Relaxed point defects in BaNiGe (Pnma)

Each is one defect in a periodic cell, named by the atoms that it adds and removes. Nearby atoms may have rearranged, and its site needn't be the most stable one. Unless it was free, the lattice is the bulk crystal's, which may come from another functional.

One interstitial P atom (Ba24Ge24Ni24P), relaxed in r2SCAN with the lattice free:
73
Lattice="12.2053 0 0.0541 0 12.4991 0 -6.0481 0 12.0064" pbc="T T T"
Ni 3.672 9.384 0.439
Ni 3.636 1.051 0.491
Ni 9.753 1.054 0.523
Ni 3.636 5.218 0.491
Ni 9.753 5.215 0.523
Ni 9.817 9.384 0.522
Ge 3.848 3.135 1.443
Ge 3.883 7.306 1.399
Ge 3.883 11.462 1.399
Ge 9.955 3.134 1.475
Ge 9.994 7.297 1.458
Ge 9.994 11.471 1.458
Ba 6.843 1.048 1.777
Ba 0.741 1.085 1.802
Ba 0.741 5.184 1.802
Ba 6.843 5.221 1.777
Ba 0.818 9.384 1.783
Ba 6.865 9.384 1.756
Ba 3.806 1.063 4.218
Ba 3.806 5.206 4.218
Ba 3.865 9.384 4.221
Ba 9.911 9.384 4.204
Ba 9.892 1.045 4.253
Ba 9.892 5.224 4.253
Ge 0.726 3.135 4.619
Ge 6.937 3.134 4.584
Ge 0.832 7.268 4.575
Ge 6.9 7.3 4.553
Ge 0.832 11.5 4.575
Ge 6.9 11.468 4.553
Ni 0.8 9.384 5.412
Ni 6.697 1.051 5.507
Ni 6.697 5.218 5.507
Ni 6.685 9.384 5.501
Ni 0.584 1.027 5.571
Ni 0.584 5.242 5.571
Ni -0.608 3.135 6.532
Ni 5.548 3.135 6.471
Ni 5.567 7.299 6.482
Ni 5.567 11.469 6.482
Ni -0.456 7.468 6.617
Ni -0.456 11.3 6.617
Ge -0.771 1 7.442
Ge 5.356 1.071 7.437
Ge 5.356 5.198 7.437
Ge -0.771 5.269 7.442
Ge -1.842 9.384 7.406
P 0.413 9.384 7.497
Ge 5.409 9.384 7.459
Ba -3.763 3.135 7.781
Ba 2.327 3.135 7.816
Ba -3.933 7.109 7.809
Ba 2.558 7.175 7.838
Ba 2.558 11.593 7.838
Ba -3.933 11.659 7.809
Ba -0.709 3.135 10.235
Ba -0.641 7.342 10.166
Ba -0.641 11.426 10.166
Ba 5.41 3.135 10.252
Ba 5.466 7.303 10.312
Ba 5.466 11.465 10.312
Ge -3.728 9.384 10.535
Ge -3.793 1.071 10.612
Ge 2.34 1.067 10.622
Ge -3.793 5.198 10.612
Ge 2.34 5.202 10.622
Ge 2.422 9.384 10.625
Ni -3.519 7.305 11.491
Ni -3.519 11.463 11.491
Ni -3.592 3.135 11.57
Ni 2.527 3.135 11.592
Ni 2.576 7.299 11.552
Ni 2.576 11.469 11.552
